Relaxed structures from a DFT study of interstitial H near the interface of pseudomorphic Al0.25Ga0.75N on GaN(0001)

They can include metastable forms and reference structures, such as a clean host or a free molecule. Learned potentials proposed many of the starting structures, and made any amorphous part.

A periodic cell (Al20Ga140HN160, charge +1), relaxed in r2SCAN:
321
Lattice="12.7344 0 0 0 11.0283 0 0 0 25.7721" pbc="T T T"
N 3.181 1.837 0.668
N 6.364 1.838 0.712
N 9.548 1.837 0.669
N 12.732 1.839 0.714
N 1.587 4.593 0.714
N 4.774 4.593 0.713
N 7.954 4.593 0.714
N 11.142 4.593 0.715
N 3.181 7.353 0.713
N 6.364 7.351 0.667
N 9.548 7.353 0.714
N 12.732 7.351 0.669
N 1.591 10.107 0.713
N 4.771 10.107 0.713
N 7.958 10.107 0.712
N 11.139 10.106 0.713
Ga 1.595 0.92 1.334
Ga 4.767 0.92 1.334
Ga 7.96 0.92 1.333
Ga 11.135 0.92 1.332
Ga 3.181 3.668 1.334
Ga 6.363 3.674 1.344
Ga 9.547 3.669 1.334
Ga 12.732 3.674 1.346
Ga 1.584 6.435 1.334
Ga 4.777 6.435 1.334
Ga 7.95 6.435 1.332
Ga 11.145 6.435 1.334
Ga 3.181 9.188 1.346
Ga 6.364 9.183 1.334
Ga 9.548 9.189 1.345
Ga 12.732 9.183 1.334
N 1.591 0.917 3.292
N 4.769 0.917 3.293
N 7.955 0.917 3.291
N 11.137 0.916 3.291
N 3.179 3.671 3.293
N 6.361 3.673 3.298
N 9.545 3.671 3.295
N 12.73 3.673 3.303
N 1.586 6.432 3.293
N 4.772 6.432 3.293
N 7.951 6.433 3.291
N 11.14 6.432 3.295
N 3.18 9.187 3.301
N 6.362 9.186 3.292
N 9.546 9.189 3.299
N 12.731 9.186 3.293
Ga 3.18 1.835 3.928
Ga 6.362 1.834 3.923
Ga 9.546 1.831 3.92
Ga 12.731 1.831 3.92
Ga 1.591 4.594 3.922
Ga 4.769 4.594 3.924
Ga 7.951 4.595 3.917
Ga 11.137 4.593 3.921
Ga 3.179 7.349 3.925
Ga 6.361 7.351 3.927
Ga 9.544 7.351 3.92
Ga 12.732 7.351 3.925
Ga 1.588 10.107 3.925
Ga 4.772 10.107 3.925
Ga 7.953 10.107 3.923
Ga 11.139 10.106 3.923
N 3.179 1.835 5.887
N 6.362 1.835 5.884
N 9.545 1.827 5.879
N 12.731 1.829 5.881
N 1.589 4.593 5.883
N 4.768 4.593 5.884
N 7.947 4.595 5.878
N 11.135 4.59 5.89
N 3.177 7.348 5.886
N 6.36 7.35 5.885
N 9.542 7.352 5.881
N 12.731 7.35 5.886
N 1.588 10.105 5.885
N 4.77 10.106 5.885
N 7.952 10.105 5.883
N 11.138 10.105 5.884
Ga 1.59 0.913 6.514
Ga 4.771 0.915 6.515
Ga 7.95 0.913 6.511
Ga 11.139 0.913 6.51
Ga 0.004 3.665 6.495
Ga 3.18 3.672 6.514
Ga 6.357 3.673 6.511
Ga 9.53 3.664 6.481
Ga 1.587 6.43 6.516
Ga 4.768 6.431 6.515
Ga 7.95 6.433 6.51
Ga 11.135 6.44 6.496
Ga 3.18 9.186 6.516
Ga 6.36 9.188 6.515
Ga 9.544 9.19 6.513
Ga 12.731 9.189 6.513
N 1.589 0.913 8.475
N 4.772 0.916 8.475
N 7.953 0.914 8.473
N 11.14 0.914 8.473
N 3.177 3.671 8.476
N 6.358 3.674 8.475
N 9.514 3.656 8.452
N 12.727 3.665 8.468
N 1.581 6.426 8.481
N 4.767 6.431 8.475
N 7.952 6.433 8.473
N 11.13 6.43 8.466
N 3.18 9.185 8.477
N 6.362 9.188 8.474
N 9.546 9.188 8.476
N 12.728 9.186 8.476
Ga 11.098 4.567 8.954
Ga -0.001 1.824 9.102
Ga 3.182 1.832 9.107
Ga 6.362 1.835 9.106
Ga 9.545 1.821 9.092
Ga 1.593 4.587 9.103
Ga 4.767 4.596 9.106
Ga 7.941 4.6 9.094
Ga 3.177 7.347 9.111
Ga 6.357 7.353 9.105
Ga 9.539 7.353 9.102
Ga 12.727 7.354 9.1
Ga 1.59 10.104 9.106
Ga 4.772 10.107 9.109
Ga 7.95 10.107 9.105
Ga 11.139 10.105 9.107
H 12.094 5.165 10.697
N 11.256 4.66 11.021
N 0.011 1.8 11.066
N 3.187 1.837 11.064
N 6.373 1.843 11.065
N 9.574 1.856 11.054
N 1.584 4.586 11.074
N 4.781 4.6 11.066
N 7.985 4.609 11.059
N 3.175 7.342 11.07
N 12.716 7.341 11.07
N 6.361 7.357 11.062
N 9.523 7.373 11.066
N 1.594 10.097 11.065
N 4.776 10.111 11.068
N 7.952 10.126 11.065
N 11.142 10.106 11.068
Ga 1.616 0.894 11.713
Ga 4.779 0.92 11.709
Ga 7.958 0.927 11.708
Ga 11.148 0.905 11.716
Ga 9.498 3.647 11.723
Ga 3.2 3.672 11.71
Ga 6.367 3.679 11.696
Ga 1.592 6.433 11.725
Ga 4.773 6.437 11.711
Ga 7.94 6.449 11.715
Ga 0.005 9.194 11.711
Ga 3.189 9.183 11.7
Ga 6.364 9.195 11.71
Ga 9.535 9.217 11.702
Ga 0.09 3.566 11.773
Ga 11.088 6.567 11.79
N 6.379 3.682 13.639
N 9.574 3.654 13.647
N 3.187 9.19 13.645
N 9.55 9.195 13.646
N 1.629 0.935 13.669
N 4.751 0.94 13.666
N 8 0.948 13.663
N 11.118 0.937 13.669
N 3.19 3.642 13.667
N 0.01 3.666 13.675
N 1.56 6.45 13.676
N 4.808 6.453 13.668
N 7.929 6.457 13.669
N 11.167 6.465 13.7
N 0.002 9.155 13.668
N 6.371 9.16 13.667
Ga 0.008 1.819 14.315
Al 3.191 1.839 14.278
Ga 6.372 1.843 14.289
Al 9.561 1.838 14.278
Ga 1.61 4.599 14.308
Ga 4.783 4.599 14.291
Ga 7.96 4.605 14.293
Ga 11.156 4.601 14.303
Al 0.011 7.361 14.295
Ga 3.188 7.355 14.295
Al 6.364 7.359 14.279
Ga 9.533 7.369 14.317
Ga 1.599 10.107 14.295
Ga 4.778 10.112 14.291
Ga 7.959 10.118 14.292
Ga 11.144 10.107 14.296
N 3.187 1.84 16.168
N 9.556 1.846 16.164
N 6.372 1.877 16.239
N 4.812 4.579 16.241
N 7.936 4.579 16.239
N 11.179 4.58 16.244
N 0.003 7.355 16.178
N 3.186 7.389 16.245
N 6.37 7.355 16.168
N 1.625 10.092 16.245
N 4.747 10.094 16.242
N 7.993 10.097 16.242
N 11.114 10.093 16.245
N 0.004 1.872 16.255
N 1.566 4.579 16.251
N 9.55 7.393 16.256
Al 6.371 3.678 16.848
Ga 1.606 0.922 16.86
Ga 4.773 0.924 16.853
Ga 7.968 0.928 16.853
Ga 11.137 0.923 16.86
Al 0.005 3.677 16.855
Ga 3.191 3.669 16.858
Ga 9.555 3.672 16.859
Ga 1.591 6.439 16.862
Ga 4.785 6.439 16.855
Ga 7.951 6.439 16.86
Ga 11.151 6.441 16.861
Ga 0.003 9.188 16.861
Al 3.187 9.192 16.85
Ga 6.369 9.187 16.854
Al 9.551 9.197 16.856
N 0.002 3.678 18.74
N 6.37 3.678 18.735
N 3.185 9.191 18.737
N 9.552 9.193 18.741
N 1.628 0.939 18.809
N 4.745 0.94 18.805
N 7.995 0.941 18.804
N 11.11 0.94 18.809
N 3.187 3.639 18.808
N 9.553 3.64 18.807
N 1.561 6.454 18.81
N 4.81 6.454 18.806
N 7.927 6.453 18.808
N 11.177 6.454 18.809
N 0.001 9.154 18.81
N 6.369 9.154 18.805
Ga 0.002 1.846 19.418
Al 3.187 1.839 19.415
Ga 6.369 1.847 19.415
Al 9.552 1.84 19.416
Ga 1.589 4.593 19.418
Ga 4.784 4.593 19.416
Ga 7.954 4.593 19.418
Ga 11.151 4.593 19.419
Al 0.002 7.354 19.417
Ga 3.186 7.361 19.417
Al 6.368 7.354 19.415
Ga 9.551 7.361 19.418
Ga 1.6 10.107 19.418
Ga 4.771 10.107 19.415
Ga 7.965 10.109 19.416
Ga 11.138 10.107 19.42
N 3.185 1.839 21.301
N 9.551 1.839 21.301
N 0 7.353 21.302
N 6.368 7.353 21.3
N 0.001 1.876 21.371
N 6.368 1.877 21.369
N 1.56 4.576 21.371
N 4.809 4.577 21.369
N 7.927 4.576 21.371
N 11.176 4.577 21.372
N 3.184 7.391 21.371
N 9.551 7.391 21.371
N 1.625 10.091 21.371
N 4.743 10.091 21.369
N 7.992 10.092 21.37
N 11.11 10.091 21.372
Ga 1.599 0.923 21.977
Ga 4.769 0.923 21.976
Ga 7.966 0.924 21.976
Ga 11.136 0.924 21.977
Al 0.001 3.676 21.978
Ga 3.184 3.669 21.976
Al 6.367 3.676 21.977
Ga 9.551 3.669 21.977
Ga 1.586 6.437 21.977
Ga 4.782 6.437 21.976
Ga 7.952 6.438 21.977
Ga 11.149 6.438 21.977
Ga 0 9.183 21.977
Al 3.184 9.191 21.977
Ga 6.367 9.183 21.976
Al 9.55 9.191 21.977
N 1.625 0.939 23.931
N 4.74 0.938 23.93
N 7.992 0.939 23.931
N 11.107 0.939 23.932
N 3.182 3.635 23.931
N 9.55 3.636 23.932
N 6.366 3.676 23.868
N 12.733 3.676 23.869
N 1.556 6.453 23.931
N 4.809 6.453 23.93
N 7.923 6.453 23.931
N 11.176 6.453 23.932
N -0.001 9.149 23.931
N 6.366 9.15 23.93
N 3.183 9.19 23.868
N 9.549 9.19 23.868
Ga -0.001 1.842 24.533
Al 3.183 1.837 24.541
Ga 6.366 1.842 24.532
Al 9.549 1.837 24.541
Ga 1.587 4.592 24.533
Ga 4.778 4.593 24.532
Ga 7.954 4.592 24.532
Ga 11.145 4.592 24.533
Al -0.001 7.352 24.542
Ga 3.183 7.356 24.532
Al 6.365 7.352 24.541
Ga 9.549 7.356 24.532
Ga 1.595 10.106 24.532
Ga 4.77 10.107 24.532
Ga 7.961 10.106 24.532
Ga 11.137 10.106 24.532

A periodic cell (Al20Ga140HN160, charge +1), relaxed in r2SCAN:
321
Lattice="12.7344 0 0 0 11.0283 0 0 0 25.7721" pbc="T T T"
N 3.182 1.841 0.668
N 6.366 1.842 0.713
N 9.549 1.84 0.667
N 12.733 1.842 0.714
N 1.589 4.597 0.715
N 4.776 4.596 0.714
N 7.956 4.597 0.712
N 11.143 4.596 0.713
N 3.182 7.357 0.714
N 6.366 7.355 0.667
N 9.549 7.357 0.712
N 12.733 7.355 0.669
N 1.592 10.111 0.713
N 4.773 10.111 0.713
N 7.959 10.111 0.713
N 11.139 10.111 0.713
Ga 1.595 0.924 1.333
Ga 4.769 0.924 1.333
Ga 7.963 0.924 1.334
Ga 11.135 0.924 1.333
Ga 3.182 3.673 1.334
Ga 6.366 3.678 1.345
Ga 9.548 3.672 1.333
Ga 12.733 3.678 1.346
Ga 1.585 6.439 1.334
Ga 4.78 6.439 1.332
Ga 7.952 6.438 1.333
Ga 11.145 6.439 1.332
Ga 3.182 9.194 1.344
Ga 6.366 9.187 1.334
Ga 9.549 9.193 1.345
Ga 12.733 9.188 1.333
N 1.592 0.924 3.292
N 4.773 0.924 3.292
N 7.959 0.924 3.292
N 11.138 0.924 3.292
N 3.182 3.678 3.295
N 6.366 3.679 3.299
N 9.548 3.677 3.291
N 12.732 3.68 3.302
N 1.588 6.439 3.295
N 4.777 6.439 3.291
N 7.955 6.438 3.292
N 11.141 6.439 3.29
N 3.182 9.197 3.299
N 6.366 9.192 3.292
N 9.549 9.194 3.3
N 12.732 9.195 3.292
Ga 3.183 1.84 3.925
Ga 6.367 1.841 3.924
Ga 9.548 1.842 3.927
Ga 12.732 1.839 3.921
Ga 1.591 4.6 3.921
Ga 4.776 4.6 3.919
Ga 7.958 4.6 3.923
Ga 11.137 4.601 3.919
Ga 3.186 7.358 3.917
Ga 6.367 7.357 3.926
Ga 9.548 7.356 3.923
Ga 12.729 7.359 3.921
Ga 1.589 10.114 3.924
Ga 4.776 10.114 3.924
Ga 7.957 10.114 3.924
Ga 11.14 10.114 3.924
N 3.183 1.84 5.886
N 6.366 1.843 5.884
N 9.548 1.843 5.886
N 12.732 1.84 5.883
N 1.59 4.603 5.89
N 4.778 4.602 5.88
N 7.957 4.6 5.884
N 11.136 4.602 5.88
N 3.188 7.363 5.878
N 6.367 7.358 5.885
N 9.548 7.357 5.883
N 12.726 7.363 5.88
N 1.59 10.116 5.886
N 4.776 10.116 5.884
N 7.957 10.115 5.884
N 11.139 10.116 5.884
Ga 1.59 0.925 6.516
Ga 4.777 0.923 6.514
Ga 7.957 0.923 6.516
Ga 11.138 0.923 6.514
Ga 3.192 3.678 6.496
Ga 6.368 3.68 6.513
Ga 9.546 3.68 6.513
Ga 12.722 3.677 6.495
Ga 4.777 6.439 6.51
Ga 7.958 6.438 6.514
Ga 11.136 6.439 6.51
Ga 1.59 6.457 6.481
Ga 3.184 9.2 6.512
Ga 6.367 9.196 6.515
Ga 9.547 9.195 6.514
Ga 12.73 9.201 6.513
N 1.59 0.93 8.481
N 4.775 0.926 8.476
N 7.957 0.923 8.475
N 11.14 0.926 8.476
N 3.184 3.687 8.466
N 6.365 3.68 8.477
N 9.548 3.68 8.474
N 12.728 3.686 8.467
N 4.775 6.438 8.473
N 7.957 6.437 8.473
N 11.139 6.438 8.472
N 1.59 6.476 8.452
N 3.183 9.201 8.477
N 6.366 9.196 8.474
N 9.549 9.195 8.476
N 12.732 9.201 8.475
Ga 1.589 4.647 8.952
Ga 3.189 1.842 9.101
Ga 6.369 1.841 9.11
Ga 9.546 1.842 9.108
Ga 12.725 1.841 9.103
Ga 4.78 4.603 9.102
Ga 7.958 4.601 9.105
Ga 11.131 4.603 9.102
Ga 3.194 7.365 9.094
Ga 6.37 7.359 9.105
Ga 9.545 7.358 9.107
Ga 12.72 7.367 9.092
Ga 1.589 10.117 9.108
Ga 4.779 10.115 9.106
Ga 7.956 10.114 9.109
Ga 11.138 10.115 9.106
H 1.607 3.487 10.688
N 1.591 4.462 11.021
N 6.365 1.834 11.07
N 9.55 1.837 11.065
N 12.732 1.848 11.074
N 3.182 1.853 11.069
N 4.8 4.607 11.066
N 7.96 4.602 11.064
N 11.11 4.607 11.065
N 0.003 7.327 11.053
N 3.179 7.325 11.059
N 6.368 7.356 11.061
N 9.548 7.353 11.066
N 1.588 10.11 11.069
N 4.773 10.103 11.066
N 7.955 10.112 11.067
N 11.147 10.102 11.066
Ga 1.591 0.915 11.723
Ga 4.779 0.907 11.71
Ga 7.959 0.916 11.711
Ga 11.133 0.907 11.71
Ga 6.39 3.672 11.702
Ga 9.525 3.67 11.713
Ga 4.793 6.44 11.715
Ga 7.956 6.438 11.71
Ga 11.125 6.439 11.715
Ga 1.59 6.496 11.723
Ga 3.183 9.191 11.697
Ga 6.37 9.19 11.71
Ga 9.545 9.191 11.699
Ga 12.732 9.188 11.709
Ga 3.321 3.652 11.789
Ga 12.597 3.653 11.773
N 6.367 3.672 13.647
N 1.559 6.424 13.646
N 3.18 9.178 13.64
N 9.549 9.187 13.643
N 1.622 0.933 13.674
N 4.742 0.931 13.667
N 7.988 0.934 13.668
N 11.111 0.93 13.667
N 3.195 3.636 13.699
N 9.548 3.636 13.67
N 12.721 3.671 13.675
N 4.808 6.447 13.669
N 7.926 6.448 13.668
N 11.169 6.446 13.668
N 0.001 9.142 13.663
N 6.366 9.152 13.667
Al 3.186 1.821 14.294
Ga 6.367 1.833 14.293
Al 9.548 1.833 14.279
Ga 12.729 1.82 14.307
Ga 1.59 4.58 14.303
Ga 4.795 4.6 14.316
Ga 7.957 4.593 14.296
Ga 11.123 4.599 14.315
Ga 3.19 7.346 14.293
Al 12.726 7.344 14.277
Al 6.37 7.353 14.279
Ga 9.545 7.353 14.293
Ga 1.591 10.099 14.293
Ga 4.775 10.101 14.291
Ga 7.958 10.107 14.291
Ga 11.14 10.101 14.291
N 3.183 1.832 16.176
N 9.551 1.834 16.169
N 6.365 1.87 16.244
N 1.56 4.572 16.244
N 7.927 4.574 16.245
N 0.002 7.344 16.163
N 6.366 7.349 16.168
N 3.18 7.381 16.239
N 9.55 7.385 16.243
N 1.621 10.086 16.241
N 4.742 10.086 16.241
N 7.989 10.088 16.242
N 11.112 10.086 16.241
N -0.001 1.868 16.25
N 4.808 4.575 16.256
N 11.17 4.575 16.254
Al 3.182 9.186 16.849
Al 9.549 9.187 16.849
Ga 1.597 0.916 16.86
Ga 4.77 0.916 16.858
Ga 7.964 0.919 16.854
Ga 11.133 0.916 16.857
Ga 3.184 3.663 16.861
Al 6.369 3.671 16.855
Ga 9.546 3.663 16.86
Al 12.731 3.671 16.855
Ga 1.584 6.432 16.859
Ga 4.782 6.437 16.86
Ga 7.952 6.434 16.856
Ga 11.147 6.436 16.859
Ga -0.001 9.178 16.853
Ga 6.367 9.18 16.854
N -0.001 3.673 18.739
N 6.367 3.673 18.741
N 3.182 9.186 18.735
N 9.55 9.188 18.736
N 1.623 0.934 18.809
N 4.742 0.935 18.808
N 7.991 0.936 18.806
N 11.108 0.935 18.807
N 3.182 3.635 18.809
N 9.549 3.635 18.809
N 1.558 6.449 18.807
N 7.925 6.45 18.807
N 4.807 6.451 18.808
N 11.175 6.451 18.808
N -0.001 9.148 18.804
N 6.366 9.15 18.805
Al 3.183 1.835 19.416
Ga 6.367 1.841 19.418
Al 9.549 1.835 19.416
Ga 12.733 1.841 19.418
Ga 1.585 4.589 19.419
Ga 4.781 4.59 19.418
Ga 7.952 4.59 19.418
Ga 11.147 4.59 19.417
Al -0.001 7.35 19.416
Ga 3.182 7.357 19.418
Al 6.367 7.351 19.415
Ga 9.549 7.358 19.416
Ga 1.597 10.102 19.416
Ga 4.768 10.102 19.416
Ga 7.964 10.104 19.415
Ga 11.135 10.102 19.416
N 3.183 1.837 21.301
N 9.55 1.837 21.301
N -0.001 7.351 21.301
N 6.366 7.351 21.3
N -0.001 1.875 21.37
N 6.366 1.875 21.371
N 1.558 4.575 21.371
N 4.807 4.575 21.37
N 7.925 4.575 21.371
N 11.174 4.575 21.37
N 3.182 7.389 21.37
N 9.55 7.389 21.37
N 1.623 10.089 21.37
N 4.741 10.089 21.369
N 7.991 10.089 21.369
N 11.109 10.089 21.369
Ga 1.597 0.922 21.976
Ga 4.768 0.922 21.976
Ga 7.964 0.922 21.976
Ga 11.135 0.922 21.976
Ga 3.182 3.667 21.977
Al 6.366 3.675 21.977
Ga 9.55 3.667 21.976
Al 12.733 3.675 21.977
Ga 1.584 6.436 21.977
Ga 4.781 6.436 21.976
Ga 7.951 6.436 21.976
Ga 11.148 6.436 21.976
Al 3.182 9.189 21.977
Ga 6.366 9.182 21.975
Al 9.549 9.19 21.976
Ga 12.733 9.182 21.976
N 1.625 0.94 23.931
N 4.739 0.94 23.93
N 7.992 0.94 23.93
N 11.107 0.94 23.93
N 3.182 3.637 23.931
N 9.549 3.637 23.931
N 6.365 3.677 23.868
N 12.733 3.677 23.868
N 1.556 6.454 23.932
N 4.809 6.454 23.931
N 7.923 6.454 23.93
N 11.176 6.454 23.931
N 3.182 9.191 23.868
N 6.366 9.151 23.93
N 9.549 9.191 23.867
N 12.733 9.151 23.931
Al 3.182 1.839 24.541
Ga 6.366 1.843 24.532
Al 9.549 1.839 24.541
Ga 12.733 1.843 24.532
Ga 1.587 4.594 24.533
Ga 4.778 4.594 24.532
Ga 7.954 4.594 24.531
Ga 11.145 4.594 24.532
Ga 3.182 7.357 24.532
Al 6.366 7.353 24.54
Ga 9.549 7.358 24.531
Al 12.733 7.353 24.541
Ga 1.594 10.108 24.532
Ga 4.771 10.108 24.532
Ga 7.961 10.108 24.532
Ga 11.137 10.108 24.532

A periodic cell (Al20Ga140HN160, charge +1), relaxed in r2SCAN:
321
Lattice="12.7344 0 0 0 11.0283 0 0 0 25.7721" pbc="T T T"
N 3.18 1.839 0.669
N 6.363 1.84 0.714
N 9.546 1.838 0.668
N 12.729 1.84 0.715
N 1.585 4.595 0.716
N 4.772 4.595 0.715
N 7.952 4.595 0.713
N 11.139 4.595 0.714
N 3.179 7.354 0.715
N 6.362 7.353 0.669
N 9.545 7.355 0.713
N 12.73 7.353 0.669
N 1.589 10.108 0.713
N 4.769 10.108 0.714
N 7.956 10.109 0.714
N 11.136 10.108 0.713
Ga 1.592 0.922 1.333
Ga 4.766 0.922 1.334
Ga 7.959 0.922 1.335
Ga 11.131 0.922 1.333
Ga 3.179 3.671 1.335
Ga 6.362 3.676 1.346
Ga 9.544 3.67 1.333
Ga 12.729 3.676 1.346
Ga 1.582 6.437 1.335
Ga 4.776 6.437 1.334
Ga 7.949 6.437 1.335
Ga 11.142 6.437 1.333
Ga 3.179 9.191 1.346
Ga 6.363 9.185 1.335
Ga 9.545 9.191 1.346
Ga 12.729 9.185 1.333
N 1.588 0.918 3.292
N 4.769 0.919 3.293
N 7.954 0.919 3.293
N 11.132 0.919 3.291
N 3.177 3.673 3.296
N 6.361 3.675 3.301
N 9.542 3.673 3.292
N 12.727 3.675 3.303
N 1.583 6.434 3.296
N 4.771 6.434 3.293
N 7.95 6.434 3.294
N 11.136 6.435 3.291
N 3.178 9.19 3.301
N 6.361 9.187 3.294
N 9.544 9.19 3.3
N 12.728 9.189 3.292
Ga 3.179 1.834 3.924
Ga 6.362 1.836 3.925
Ga 9.543 1.837 3.927
Ga 12.727 1.832 3.917
Ga 1.586 4.595 3.922
Ga 4.77 4.596 3.923
Ga 7.952 4.596 3.924
Ga 11.13 4.597 3.917
Ga 3.179 7.352 3.922
Ga 6.361 7.352 3.929
Ga 9.542 7.352 3.924
Ga 12.725 7.354 3.924
Ga 1.585 10.108 3.923
Ga 4.771 10.109 3.925
Ga 7.952 10.109 3.925
Ga 11.136 10.109 3.924
N 3.178 1.832 5.883
N 6.361 1.837 5.885
N 9.543 1.837 5.886
N 12.726 1.828 5.878
N 1.582 4.593 5.892
N 4.77 4.595 5.885
N 7.95 4.595 5.885
N 11.127 4.598 5.878
N 3.178 7.352 5.885
N 6.358 7.351 5.889
N 9.541 7.352 5.884
N 12.723 7.354 5.883
N 1.585 10.107 5.885
N 4.77 10.107 5.886
N 7.951 10.108 5.885
N 11.134 10.107 5.884
Ga 1.586 0.915 6.511
Ga 4.772 0.915 6.515
Ga 7.951 0.917 6.516
Ga 11.132 0.914 6.512
Ga 3.185 3.668 6.497
Ga 6.361 3.674 6.515
Ga 9.538 3.675 6.512
Ga 12.71 3.666 6.48
Ga 1.582 6.443 6.496
Ga 4.768 6.432 6.517
Ga 7.95 6.433 6.516
Ga 11.131 6.435 6.511
Ga 3.178 9.191 6.514
Ga 6.361 9.189 6.517
Ga 9.542 9.189 6.515
Ga 12.725 9.192 6.514
N 1.587 0.917 8.473
N 4.771 0.916 8.476
N 7.953 0.918 8.476
N 11.134 0.916 8.473
N 3.172 3.669 8.468
N 6.358 3.673 8.479
N 9.538 3.676 8.473
N 12.692 3.656 8.454
N 1.577 6.432 8.467
N 4.762 6.429 8.482
N 7.949 6.433 8.476
N 11.133 6.435 8.473
N 3.175 9.188 8.479
N 6.361 9.187 8.476
N 9.543 9.19 8.477
N 12.727 9.191 8.475
Ga 1.543 4.569 8.949
Ga 3.18 1.828 9.102
Ga 6.364 1.833 9.111
Ga 9.543 1.838 9.104
Ga 12.725 1.821 9.095
Ga 4.772 4.59 9.104
Ga 7.95 4.598 9.107
Ga 11.118 4.602 9.094
Ga 3.174 7.355 9.104
Ga 6.359 7.351 9.109
Ga 9.538 7.354 9.108
Ga 12.72 7.357 9.101
Ga 1.583 10.107 9.109
Ga 4.774 10.106 9.107
Ga 7.951 10.109 9.11
Ga 11.133 10.108 9.106
H 2.545 5.151 10.673
N 1.71 4.665 11.029
N 3.192 1.808 11.062
N 6.369 1.837 11.07
N 9.555 1.848 11.06
N 0.02 1.853 11.059
N 4.761 4.588 11.075
N 7.967 4.603 11.066
N 11.161 4.612 11.058
N 3.165 7.342 11.075
N 6.357 7.347 11.065
N 9.543 7.356 11.067
N 12.707 7.376 11.062
N 1.585 10.109 11.069
N 4.78 10.1 11.066
N 7.954 10.114 11.068
N 11.139 10.127 11.065
Ga 1.599 0.908 11.717
Ga 4.794 0.897 11.714
Ga 7.964 0.922 11.71
Ga 11.136 0.928 11.708
Ga 12.679 3.649 11.708
Ga 6.381 3.676 11.699
Ga 9.548 3.679 11.708
Ga 4.777 6.436 11.725
Ga 7.952 6.439 11.712
Ga 11.127 6.451 11.717
Ga 3.187 9.198 11.701
Ga 6.37 9.184 11.712
Ga 9.545 9.198 11.699
Ga 12.718 9.216 11.715
Ga 3.271 3.57 11.788
Ga 1.537 6.563 11.789
N 0.023 3.693 13.621
N 6.372 3.68 13.644
N 3.184 9.193 13.645
N 9.553 9.198 13.644
N 1.628 0.94 13.671
N 4.749 0.937 13.671
N 7.995 0.943 13.667
N 11.12 0.95 13.663
N 3.193 3.632 13.701
N 9.562 3.648 13.663
N 1.554 6.467 13.702
N 4.804 6.453 13.677
N 7.928 6.455 13.668
N 11.174 6.46 13.67
N 6.369 9.156 13.669
N 12.732 9.162 13.671
Ga 0.009 1.841 14.292
Al 3.19 1.822 14.302
Ga 6.373 1.841 14.293
Al 9.554 1.845 14.276
Ga 1.603 4.604 14.304
Ga 4.794 4.602 14.309
Ga 7.965 4.601 14.292
Ga 11.145 4.608 14.292
Ga 3.195 7.366 14.31
Al 6.371 7.357 14.282
Ga 9.546 7.362 14.293
Al 12.719 7.369 14.302
Ga 1.593 10.11 14.297
Ga 4.78 10.109 14.296
Ga 7.96 10.115 14.291
Ga 11.14 10.119 14.293
N 3.186 1.837 16.181
N 9.553 1.844 16.165
N 0.004 1.883 16.238
N 6.369 1.878 16.244
N 1.564 4.582 16.244
N 7.932 4.58 16.242
N 11.18 4.581 16.238
N 6.368 7.355 16.17
N 9.551 7.393 16.244
N 12.732 7.359 16.181
N 1.623 10.095 16.246
N 4.745 10.094 16.246
N 7.991 10.096 16.242
N 11.112 10.099 16.243
N 4.81 4.581 16.252
N 3.185 7.393 16.253
Al 9.551 9.196 16.849
Ga 1.598 0.925 16.86
Ga 4.775 0.923 16.861
Ga 7.968 0.927 16.853
Ga 11.137 0.93 16.853
Al 0.003 3.681 16.854
Ga 3.188 3.671 16.861
Al 6.372 3.678 16.853
Ga 9.554 3.672 16.853
Ga 1.585 6.443 16.862
Ga 4.785 6.442 16.863
Ga 7.954 6.44 16.855
Ga 11.146 6.441 16.859
Al 3.185 9.196 16.856
Ga 6.369 9.186 16.856
Ga 12.733 9.192 16.861
N 0.001 3.68 18.738
N 6.368 3.679 18.739
N 3.183 9.194 18.742
N 9.551 9.194 18.737
N 1.623 0.942 18.809
N 4.744 0.941 18.81
N 7.993 0.942 18.805
N 11.111 0.943 18.805
N 3.184 3.641 18.81
N 9.552 3.642 18.804
N 1.558 6.455 18.81
N 4.808 6.456 18.811
N 7.926 6.455 18.807
N 11.174 6.455 18.808
N -0.001 9.157 18.81
N 6.367 9.155 18.807
Ga -0.001 1.849 19.419
Al 3.184 1.841 19.416
Ga 6.369 1.848 19.418
Al 9.551 1.842 19.413
Ga 1.586 4.595 19.42
Ga 4.783 4.595 19.419
Ga 7.954 4.595 19.416
Ga 11.148 4.595 19.418
Al -0.001 7.356 19.416
Ga 3.184 7.363 19.42
Al 6.368 7.356 19.416
Ga 9.55 7.363 19.417
Ga 1.597 10.109 19.42
Ga 4.77 10.108 19.419
Ga 7.965 10.11 19.416
Ga 11.135 10.111 19.417
N 3.182 1.84 21.302
N 9.55 1.841 21.299
N 6.366 7.355 21.302
N 12.733 7.355 21.302
N 6.366 1.878 21.371
N 12.733 1.879 21.372
N 1.557 4.578 21.372
N 4.807 4.578 21.372
N 7.925 4.578 21.37
N 11.174 4.579 21.371
N 3.182 7.392 21.372
N 9.549 7.393 21.37
N 1.623 10.093 21.373
N 4.741 10.092 21.372
N 7.99 10.093 21.37
N 11.108 10.093 21.37
Ga 1.597 0.926 21.978
Ga 4.768 0.925 21.977
Ga 7.965 0.925 21.976
Ga 11.134 0.925 21.977
Ga 3.182 3.671 21.978
Al 6.366 3.678 21.977
Ga 9.549 3.671 21.977
Al 12.732 3.679 21.979
Ga 1.583 6.439 21.978
Ga 4.781 6.439 21.977
Ga 7.951 6.439 21.977
Ga 11.147 6.439 21.977
Al 3.182 9.193 21.978
Ga 6.366 9.185 21.977
Al 9.549 9.193 21.977
Ga 12.732 9.185 21.977
N 1.623 0.941 23.932
N 4.738 0.941 23.932
N 7.991 0.941 23.931
N 11.105 0.941 23.931
N 3.18 3.637 23.932
N 9.547 3.637 23.931
N 6.364 3.678 23.868
N 12.731 3.678 23.869
N 1.554 6.455 23.933
N 4.807 6.455 23.932
N 7.921 6.455 23.931
N 11.174 6.455 23.932
N 3.18 9.191 23.869
N 6.364 9.152 23.931
N 9.547 9.192 23.868
N 12.731 9.151 23.931
Al 3.181 1.839 24.542
Ga 6.364 1.844 24.532
Al 9.547 1.839 24.541
Ga 12.731 1.844 24.533
Ga 1.585 4.594 24.534
Ga 4.776 4.594 24.533
Ga 7.952 4.595 24.532
Ga 11.143 4.594 24.533
Ga 3.18 7.358 24.534
Al 6.364 7.354 24.542
Ga 9.547 7.358 24.532
Al 12.731 7.354 24.542
Ga 1.592 10.108 24.532
Ga 4.769 10.108 24.533
Ga 7.96 10.109 24.533
Ga 11.135 10.108 24.532
